Relaxed structures from a DFT study of F on O's site in amorphous In-Zn oxide (In:Zn = 5:1)

They can include metastable forms and reference structures, such as a clean host or a free molecule. Learned potentials proposed many of the starting structures, and made any amorphous part.

A periodic cell (FIn60O101Zn12, charge +1), relaxed in r2SCAN:
174
Lattice="13.2563 0 0 0 13.2563 0 0 0 13.2563" pbc="T T T"
In 8.041 5.552 0
O 2.382 2.03 0.086
O 10.031 1.577 0.208
In 11.852 6.134 0.18
In 1.543 8.317 0.155
In 0.892 3.518 0.69
O 10.745 11.966 0.679
In 11.866 0.635 0.937
O 7.339 7.374 0.914
O 11.334 8.172 0.916
In 3.969 5.314 1.044
O 9.838 5.962 1.036
O 3.097 9.662 0.953
O 0.22 9.841 1.05
O 7.742 3.679 1.149
In 4.175 1.221 1.155
Zn 9.302 8.185 1.216
O 0.664 13.037 1.157
O 2.691 6.994 1.307
In 1.767 11.277 1.355
In 6.329 11.175 1.543
O 13.009 2.238 1.876
O 12.905 5.143 1.949
In 9.236 2.323 2.017
O 4.778 3.261 1.972
O 2.305 4.304 1.962
O 5.28 12.931 2.352
Zn 1.347 5.969 2.633
In 3.587 8.511 2.619
O 10.535 0.673 2.749
O 5.659 9.392 2.746
O 7.939 11.745 2.717
O 4.774 6.543 2.782
In 12.309 8.608 2.799
In 10.057 11.765 2.779
O 2.965 1.252 2.871
In 6.72 7.279 2.946
In 0.891 0.742 3.05
In 6.566 3.721 2.987
In 9.612 5.798 3.129
O 0.882 7.786 3.063
O 8.726 7.84 3.109
O 10.644 9.811 3.056
O 7.564 1.895 3.234
O 10.233 3.784 3.175
In 12.279 3.646 3.318
O 2.561 11.115 3.298
In 3.302 3.371 3.572
O 7.576 5.421 3.592
O 12.793 12.366 3.582
In 6.973 0.014 3.774
O 11.187 7.078 4.061
In 3.792 12.797 4.061
O 2.342 5.3 4.417
O 12.918 1.857 4.466
O 5.084 4.174 4.575
In 0.909 11.2 4.644
In 11.42 0.362 4.745
O 3.148 8.32 4.669
In 9.731 8.761 4.695
In 4.096 6.405 4.829
In 6.089 9.742 4.78
O 5.487 11.695 4.888
O 10.2 11.994 4.875
O 1.869 13.111 4.9
Zn 1.262 7.961 4.963
O 13.021 9.36 4.974
O 12.556 4.545 5.206
O 2.257 2.716 5.275
O 5.872 7.73 5.257
O 8.036 9.831 5.352
O 4.784 0.906 5.476
O 7.815 0.058 5.672
In 11.767 6.395 5.988
In 0.866 1.189 6.128
O 8.117 3.663 6.065
In 1.288 4.471 6.107
O 10.568 1.704 6.238
O 9.648 7.017 6.247
In 6.173 4.458 6.291
O 0.708 6.601 6.413
In 8.929 11.433 6.394
Zn 11.638 3.304 6.535
O 10.323 9.664 6.641
In 3.665 2.166 6.718
O 1.214 10.798 6.69
In 5.887 12.833 6.739
O 12.623 12.988 6.659
In 8.484 1.774 6.761
O 4.362 5.95 6.868
In 12.383 9.981 6.901
In 8.996 5.179 7.22
O 0.064 2.76 7.301
O 11.055 4.912 7.482
O 7.073 5.904 7.459
In 5.693 7.489 7.464
O 5.126 3.267 7.633
F 12.151 7.928 7.712
O 7.256 11.569 7.737
O 2.328 0.917 7.771
O 2.401 3.842 7.837
In 2.856 10.339 7.837
In 9.085 8.27 7.857
O 4.462 11.77 7.909
O 6.91 1.02 7.992
In 11.216 0.599 8.053
O 9.931 12.125 8.212
Zn 0.549 12.363 8.224
O 7.111 8.707 8.316
In 0.883 7.054 8.446
O 4.362 8.931 8.361
O 9.458 1.485 8.731
In 3.92 4.931 8.725
O 12.524 10.844 8.79
In 1.219 2.231 9.034
O 1.598 8.899 8.972
O 7.71 3.684 9.069
O 9.241 6.297 9.096
In 6.107 10.411 9.093
O 12.892 0.662 9.314
In 6.035 2.364 9.342
O 1.96 11.594 9.315
In 8.183 12.964 9.29
O 13.087 5.797 9.618
O 9.69 9.085 9.617
In 11.094 5.436 9.738
O 5.353 6.217 9.673
O 2.531 6.345 9.708
In 3.68 12.738 9.71
In 10.683 10.826 9.828
In 7.357 5.612 9.96
O 5.43 0.502 10.17
In 3.418 8.257 10.171
O 4.633 3.609 10.3
O 10.969 3.449 10.351
O 7.612 11.243 10.398
In 9.044 2.766 10.479
In 0.623 10.258 10.488
O 4.516 10.815 10.486
O 2.52 0.98 10.66
O 1.215 3.35 10.732
O 10.436 12.553 10.981
Zn 12.283 13.138 11.025
O 8.066 0.999 11.104
In 1.148 5.445 11.268
In 9.598 8.011 11.341
O 11.9 9.704 11.257
Zn 12.457 2.913 11.404
Zn 4.65 5.83 11.516
O 7.709 7.037 11.539
In 3.269 2.789 11.59
O 10.735 6.349 11.611
O 2.195 9.354 11.63
O 7.848 4.149 11.658
O 0.331 11.897 11.766
Zn 6.293 0.325 11.887
O 4.527 7.853 11.889
Zn 7.708 10.595 12.172
O 12.779 1.266 12.336
O 3.004 4.875 12.315
In 1.531 0.238 12.428
In 4.009 10.379 12.434
O 0.364 6.966 12.489
O 12.895 4.396 12.574
In 9.244 13.122 12.604
O 5.249 1.811 12.722
Zn 6.278 7.988 12.678
O 9.244 9.493 12.834
Zn 6.422 3.323 12.928
O 5.688 5.204 13.079
O 6.028 9.996 13.093
O 7.326 12.408 13.124
In 11.593 10.117 13.239
O 3.215 12.307 13.254

A periodic cell (FIn60O101Zn12, charge +1), relaxed in HSE06:
174
Lattice="13.2563 0 0 0 13.2563 0 0 0 13.2563" pbc="T T T"
O 2.397 2.028 0.085
O 10.036 1.548 0.229
In 11.863 6.142 0.168
In 1.547 8.306 0.172
In 0.898 3.516 0.703
O 10.768 11.942 0.691
In 11.88 0.623 0.948
O 7.345 7.348 0.893
O 11.342 8.194 0.921
In 3.96 5.306 1.042
O 9.855 5.976 1.016
O 3.102 9.632 0.974
O 0.24 9.838 1.037
In 4.208 1.312 1.197
O 7.757 3.698 1.161
Zn 9.304 8.187 1.186
O 0.675 13.029 1.17
O 2.699 6.982 1.321
In 1.781 11.264 1.353
In 6.339 11.194 1.535
O 13.025 2.23 1.875
O 12.91 5.119 1.938
In 9.243 2.321 2.012
O 4.796 3.3 2.007
O 2.318 4.293 1.966
O 5.294 12.95 2.353
Zn 1.346 5.96 2.633
In 3.644 8.476 2.599
O 10.544 0.666 2.742
O 5.691 9.388 2.744
O 7.941 11.76 2.707
O 4.803 6.548 2.79
In 12.29 8.615 2.805
In 10.056 11.765 2.78
O 2.981 1.28 2.878
In 6.744 7.28 2.914
In 0.905 0.742 3.049
In 6.595 3.738 3.003
O 10.243 3.794 3.14
In 9.627 5.808 3.097
O 0.819 7.752 3.065
O 8.734 7.857 3.087
O 10.664 9.83 3.107
O 7.566 1.899 3.211
In 12.277 3.64 3.305
O 2.548 11.18 3.296
In 3.318 3.405 3.599
O 7.608 5.441 3.569
O 12.807 12.388 3.606
In 6.99 0.021 3.768
O 11.162 7.075 4.077
In 3.797 12.817 4.059
O 12.905 1.865 4.449
O 2.372 5.307 4.427
O 5.12 4.184 4.587
O 3.142 8.302 4.616
In 11.418 0.369 4.736
In 9.72 8.76 4.696
In 0.926 11.239 4.662
In 4.116 6.421 4.84
In 6.105 9.755 4.769
Zn 1.26 7.97 4.942
O 5.481 11.694 4.887
O 10.159 12.041 4.865
O 1.873 13.153 4.897
O 13.055 9.397 4.987
O 12.56 4.554 5.183
O 2.255 2.736 5.273
O 5.846 7.771 5.294
O 8.043 9.841 5.341
O 4.749 0.885 5.514
O 7.787 0.082 5.671
In 11.769 6.389 5.982
In 0.833 1.212 6.107
O 8.101 3.663 6.116
In 1.285 4.482 6.096
O 10.556 1.699 6.237
In 6.152 4.432 6.336
O 9.645 7.052 6.267
O 0.699 6.596 6.423
In 8.929 11.44 6.386
Zn 11.623 3.312 6.514
O 10.33 9.684 6.63
O 12.616 13.001 6.646
In 3.62 2.143 6.725
O 1.246 10.825 6.698
In 5.882 12.825 6.74
In 8.474 1.77 6.78
O 4.374 5.946 6.874
In 12.392 9.996 6.894
In 8.987 5.223 7.194
O 0.05 2.784 7.277
O 11.034 4.926 7.452
O 7.061 5.893 7.465
In 5.696 7.488 7.468
O 5.086 3.231 7.632
F 12.16 7.946 7.69
O 7.256 11.56 7.714
O 2.253 0.934 7.756
O 2.379 3.858 7.826
In 9.084 8.305 7.856
In 2.865 10.35 7.859
O 4.474 11.772 7.947
In 11.202 0.577 8.033
O 6.904 0.998 8.008
O 9.923 12.116 8.218
Zn 0.576 12.383 8.22
O 7.11 8.709 8.313
In 0.872 7.058 8.45
O 4.356 8.923 8.37
O 9.456 1.473 8.722
In 3.899 4.921 8.722
O 12.537 10.852 8.775
In 1.174 2.25 9.005
O 1.599 8.894 8.973
O 7.642 3.644 9.107
O 9.229 6.264 9.098
In 6.101 10.414 9.079
O 12.865 0.675 9.293
In 5.988 2.334 9.34
O 1.977 11.591 9.328
In 8.179 12.951 9.285
O 13.066 5.822 9.626
O 9.725 9.074 9.611
In 11.08 5.434 9.743
O 5.347 6.166 9.679
O 2.517 6.343 9.704
In 10.713 10.814 9.823
In 3.702 12.697 9.787
In 7.348 5.583 9.961
O 5.428 0.497 10.206
In 3.403 8.247 10.166
O 4.575 3.569 10.281
O 10.933 3.462 10.375
O 7.593 11.239 10.376
In 9.02 2.755 10.461
In 0.643 10.268 10.491
O 4.529 10.788 10.504
O 2.52 0.953 10.678
O 1.19 3.344 10.703
O 10.456 12.514 10.993
Zn 12.298 13.142 11.015
O 8.104 0.976 11.104
In 1.13 5.439 11.262
In 9.575 7.995 11.321
O 11.936 9.722 11.253
Zn 12.425 2.909 11.43
Zn 4.625 5.818 11.515
O 7.708 7.015 11.524
In 3.206 2.787 11.564
O 10.751 6.373 11.603
O 2.189 9.324 11.635
O 7.861 4.15 11.668
O 0.344 11.907 11.75
Zn 6.329 0.339 11.912
O 4.528 7.851 11.866
Zn 7.695 10.593 12.156
O 12.774 1.256 12.347
O 2.974 4.864 12.309
In 1.54 0.221 12.445
In 4 10.335 12.44
O 0.383 6.945 12.518
O 12.912 4.389 12.58
In 9.277 13.109 12.599
Zn 6.281 7.976 12.661
O 5.298 1.798 12.775
O 9.234 9.468 12.8
Zn 6.43 3.34 12.939
O 5.66 5.202 13.079
O 6.021 10.001 13.109
O 7.373 12.387 13.12
In 8.059 5.544 13.249
In 11.624 10.116 13.227
O 3.172 12.221 13.211

A periodic cell (FIn60O101Zn12, charge -1), relaxed in r2SCAN:
174
Lattice="13.2563 0 0 0 13.2563 0 0 0 13.2563" pbc="T T T"
O 2.38 1.9 0.121
O 10.019 1.584 0.167
In 11.863 6.149 0.187
In 1.523 8.299 0.186
In 0.993 3.61 0.646
O 10.754 11.979 0.655
O 7.319 7.262 0.841
In 11.872 0.652 0.936
O 11.377 8.21 0.889
O 3.118 9.641 0.937
O 9.883 5.979 1.045
O 7.726 3.749 1.135
In 3.883 5.225 1.065
O 0.253 9.832 1.112
In 4.196 1.315 1.195
Zn 9.359 8.27 1.235
O 0.651 13.028 1.157
O 2.677 6.952 1.309
In 1.806 11.279 1.322
In 6.334 11.188 1.517
O 13.049 2.281 1.813
O 4.77 3.356 1.944
O 12.917 5.198 1.939
In 9.225 2.345 1.967
O 2.233 4.297 2.173
O 5.284 12.966 2.325
In 3.737 8.441 2.465
O 10.498 0.673 2.702
Zn 1.342 6 2.736
O 5.758 9.356 2.73
O 7.955 11.773 2.656
In 10.058 11.751 2.734
In 6.718 7.234 2.83
In 12.313 8.639 2.817
O 3.003 1.348 2.926
O 4.773 6.535 2.93
In 0.908 0.795 3.013
In 6.572 3.707 3.015
O 10.58 9.778 2.987
O 7.557 1.863 3.149
O 10.248 3.781 3.142
In 9.591 5.794 3.112
O 8.683 7.846 3.054
O 0.812 7.745 3.222
O 2.575 11.328 3.245
In 12.312 3.67 3.266
O 12.787 12.423 3.549
O 7.567 5.426 3.612
In 3.323 3.437 3.699
In 6.985 13.249 3.758
O 11.124 7.078 3.998
In 3.799 12.883 4.069
O 12.853 1.866 4.433
O 3.16 8.657 4.393
O 2.463 5.453 4.534
O 5.163 3.812 4.625
In 0.975 11.305 4.62
In 11.358 0.357 4.686
In 9.664 8.764 4.663
In 5.977 9.753 4.8
O 5.502 11.75 4.847
O 10.19 11.93 4.842
O 12.999 9.583 4.923
O 1.842 13.238 4.886
In 3.945 6.824 5.046
Zn 1.273 8.208 5.077
O 12.606 4.509 5.196
O 7.965 9.845 5.288
O 2.116 2.829 5.352
O 4.682 0.876 5.597
O 5.677 7.903 5.603
O 7.774 0.042 5.672
In 11.701 6.367 5.898
In 0.74 1.202 6.113
O 10.482 1.679 6.146
O 7.993 3.621 6.062
In 1.327 4.727 6.145
O 9.59 7.01 6.182
In 6.042 4.469 6.333
Zn 11.593 3.285 6.421
O 0.486 6.717 6.383
In 8.86 11.424 6.358
O 10.279 9.648 6.601
O 12.484 12.802 6.557
In 3.52 2.146 6.749
In 12.211 10.503 6.707
O 1.249 10.983 6.721
In 8.441 1.758 6.766
F 2.565 8.296 6.758
In 5.833 12.805 6.782
O 4.306 5.868 6.917
In 8.941 5.146 7.134
O 10.99 4.856 7.392
O 7.055 5.928 7.373
O 12.885 2.325 7.5
O 4.977 3.245 7.687
In 5.609 7.437 7.73
O 2.166 0.869 7.757
In 9.036 8.216 7.823
In 2.803 10.142 7.833
O 7.229 11.55 7.753
O 2.173 3.816 7.885
O 4.423 11.678 7.924
In 11.286 0.672 8.005
O 6.887 0.999 8.022
O 9.946 12.135 8.133
Zn 0.684 12.306 8.249
In 13.184 7.634 8.296
O 7.121 8.679 8.414
O 9.48 1.477 8.706
O 4.386 8.948 8.699
In 3.782 4.863 8.755
O 12.501 10.81 8.784
O 9.235 6.205 9.026
In 1.073 2.111 9.087
O 7.64 3.649 9.067
O 1.451 8.764 9.147
In 6.113 10.389 9.156
O 12.908 0.422 9.347
In 8.224 12.949 9.27
In 5.965 2.378 9.353
O 2.014 11.439 9.408
O 13.076 5.931 9.527
O 9.857 8.945 9.523
O 5.414 6.139 9.585
In 11.095 5.404 9.702
In 3.681 12.667 9.743
In 10.615 10.804 9.754
In 7.397 5.601 9.953
O 5.334 0.586 10.188
O 2.816 6.089 10.248
In 3.183 8.147 10.245
O 10.938 3.429 10.348
O 7.809 11.146 10.347
In 9.012 2.741 10.438
O 4.523 3.613 10.36
In 0.554 10.211 10.511
O 2.435 0.92 10.643
O 1.091 3.304 10.72
O 4.784 11.081 10.667
O 10.374 12.51 10.954
Zn 12.225 13.028 11.044
O 8.041 0.977 11.076
In 1.026 5.418 11.224
O 11.794 9.638 11.257
Zn 4.566 5.878 11.404
In 9.709 8.066 11.357
Zn 12.373 2.881 11.48
O 7.784 7.049 11.496
In 3.163 2.734 11.607
O 7.836 4.149 11.645
O 10.697 6.299 11.61
O 2.159 9.372 11.692
Zn 6.242 0.326 11.871
O 4.542 7.948 11.858
O 0.211 11.77 11.887
Zn 7.69 10.577 12.151
O 12.735 1.192 12.299
In 1.492 0.158 12.423
In 4.045 10.291 12.4
O 0.343 6.983 12.471
O 12.806 4.389 12.587
Zn 6.31 7.938 12.603
In 9.221 13.115 12.585
O 2.581 4.576 12.652
O 5.275 1.826 12.751
Zn 6.358 3.411 12.93
O 9.222 9.485 12.86
O 5.477 5.212 12.955
O 6.071 9.944 13.123
O 7.3 12.398 13.079
In 8.184 5.555 13.175
In 11.686 10.178 13.227
O 3.162 12.209 13.164

A periodic cell (FIn60O101Zn12, charge -1), relaxed in HSE06:
174
Lattice="13.2563 0 0 0 13.2563 0 0 0 13.2563" pbc="T T T"
O 2.405 1.887 0.124
O 10.009 1.564 0.183
In 11.9 6.186 0.172
In 1.571 8.293 0.226
In 0.972 3.619 0.652
O 10.8 11.983 0.675
O 7.134 7.087 0.83
O 11.45 8.299 0.857
In 11.871 0.662 0.952
In 3.872 5.169 1.019
O 9.956 5.966 1.006
O 3.157 9.63 0.98
O 0.333 9.85 1.143
In 4.219 1.341 1.219
O 7.754 3.772 1.154
O 0.657 12.998 1.19
O 2.756 6.929 1.292
Zn 9.526 8.579 1.35
In 1.869 11.275 1.419
In 6.343 11.201 1.52
O 13.068 2.264 1.796
O 12.948 5.151 1.917
In 9.224 2.345 1.971
O 4.796 3.357 1.975
O 2.267 4.265 2.155
O 5.277 12.948 2.338
In 3.823 8.39 2.45
O 7.959 11.806 2.635
O 10.518 0.708 2.704
Zn 1.375 5.962 2.726
O 5.801 9.352 2.738
In 10.065 11.795 2.736
In 6.757 7.217 2.819
In 12.331 8.678 2.808
O 3.012 1.326 2.933
In 0.91 0.786 3.029
In 6.604 3.732 3.023
In 9.617 5.81 3.036
O 4.828 6.519 2.983
O 8.704 7.868 2.993
O 10.543 9.787 2.957
O 7.552 1.87 3.141
O 10.255 3.797 3.105
O 0.792 7.701 3.135
In 12.302 3.641 3.236
O 2.491 11.322 3.363
O 12.738 12.441 3.549
O 7.631 5.437 3.615
In 3.363 3.438 3.696
In 6.983 0 3.755
O 11.105 7.094 3.983
In 3.763 12.861 4.102
O 12.865 1.881 4.405
O 3.178 8.566 4.351
O 2.488 5.433 4.521
O 5.2 3.838 4.63
In 11.369 0.379 4.715
In 9.656 8.754 4.663
In 0.819 11.368 4.726
In 6.013 9.763 4.796
O 5.488 11.738 4.846
O 10.106 12.032 4.804
O 12.996 9.521 4.853
O 1.806 13.253 4.915
In 4.001 6.78 5.026
Zn 1.318 8.209 4.959
O 12.598 4.486 5.148
O 2.155 2.828 5.327
O 7.995 9.863 5.266
O 4.656 0.853 5.611
O 5.651 7.959 5.638
O 7.735 0.069 5.673
In 11.714 6.325 5.83
In 0.743 1.278 6.121
O 10.466 1.713 6.147
O 8.011 3.631 6.123
In 1.33 4.685 6.102
O 9.634 7.051 6.209
Zn 11.585 3.307 6.43
In 6.061 4.465 6.357
O 0.476 6.615 6.359
In 8.901 11.431 6.36
O 10.262 9.651 6.608
O 12.553 12.998 6.56
In 3.529 2.157 6.747
F 2.444 8.342 6.738
O 1.137 10.863 6.741
In 8.425 1.753 6.77
In 5.828 12.793 6.768
O 4.328 5.88 6.918
In 12.365 9.74 6.936
In 8.956 5.195 7.113
O 7.074 5.963 7.312
O 11 4.912 7.361
O 12.927 2.44 7.505
O 4.986 3.243 7.67
In 5.618 7.436 7.73
O 7.216 11.532 7.71
O 2.193 0.926 7.766
O 2.192 3.856 7.846
In 9.011 8.245 7.841
In 2.777 10.155 7.842
O 4.397 11.677 7.917
In 11.263 0.693 7.98
O 6.869 0.984 8.032
O 9.903 12.167 8.158
Zn 0.51 12.251 8.152
In 0.11 7.516 8.275
O 7.103 8.693 8.419
O 9.466 1.501 8.69
In 3.78 4.866 8.742
O 4.36 8.934 8.663
O 12.471 10.809 8.812
O 9.229 6.179 9.024
In 1.056 2.095 9.078
O 7.561 3.641 9.13
In 6.062 10.408 9.121
O 1.486 8.76 9.197
O 12.852 0.458 9.338
O 1.935 11.476 9.349
In 8.187 12.952 9.252
In 5.912 2.352 9.351
O 13.054 5.94 9.545
O 9.815 8.971 9.549
O 5.442 6.102 9.569
In 11.074 5.418 9.739
In 10.605 10.819 9.738
In 3.622 12.664 9.73
In 7.416 5.599 10.003
O 5.286 0.568 10.198
O 2.808 6.115 10.225
O 4.429 3.547 10.309
In 3.212 8.18 10.266
O 7.689 11.195 10.333
In 8.985 2.744 10.418
O 10.902 3.454 10.37
In 0.555 10.219 10.498
O 4.667 11.023 10.622
O 2.381 0.876 10.685
O 1.067 3.303 10.685
O 10.378 12.468 10.991
Zn 12.22 13.049 11.035
O 8.057 0.971 11.059
In 1.035 5.418 11.228
O 11.768 9.633 11.272
Zn 4.567 5.901 11.371
In 9.754 8.137 11.42
Zn 12.362 2.885 11.482
O 7.83 7.062 11.51
In 3.088 2.724 11.588
O 10.75 6.377 11.595
O 7.891 4.173 11.672
O 2.149 9.38 11.723
O 4.561 7.936 11.837
Zn 6.256 0.337 11.865
O 0.152 11.734 11.924
Zn 7.644 10.599 12.132
O 12.733 1.185 12.314
In 4.018 10.314 12.419
In 1.479 0.136 12.48
O 0.402 6.976 12.507
O 12.807 4.405 12.565
O 2.517 4.547 12.642
Zn 6.331 7.957 12.6
In 9.225 13.119 12.581
O 5.344 1.797 12.812
Zn 6.402 3.408 12.948
O 5.383 5.1 12.883
O 9.103 9.481 12.886
O 6.025 9.976 13.133
O 7.325 12.399 13.075
In 8.243 5.582 13.182
In 11.908 10.324 13.184
O 3.126 12.172 13.189
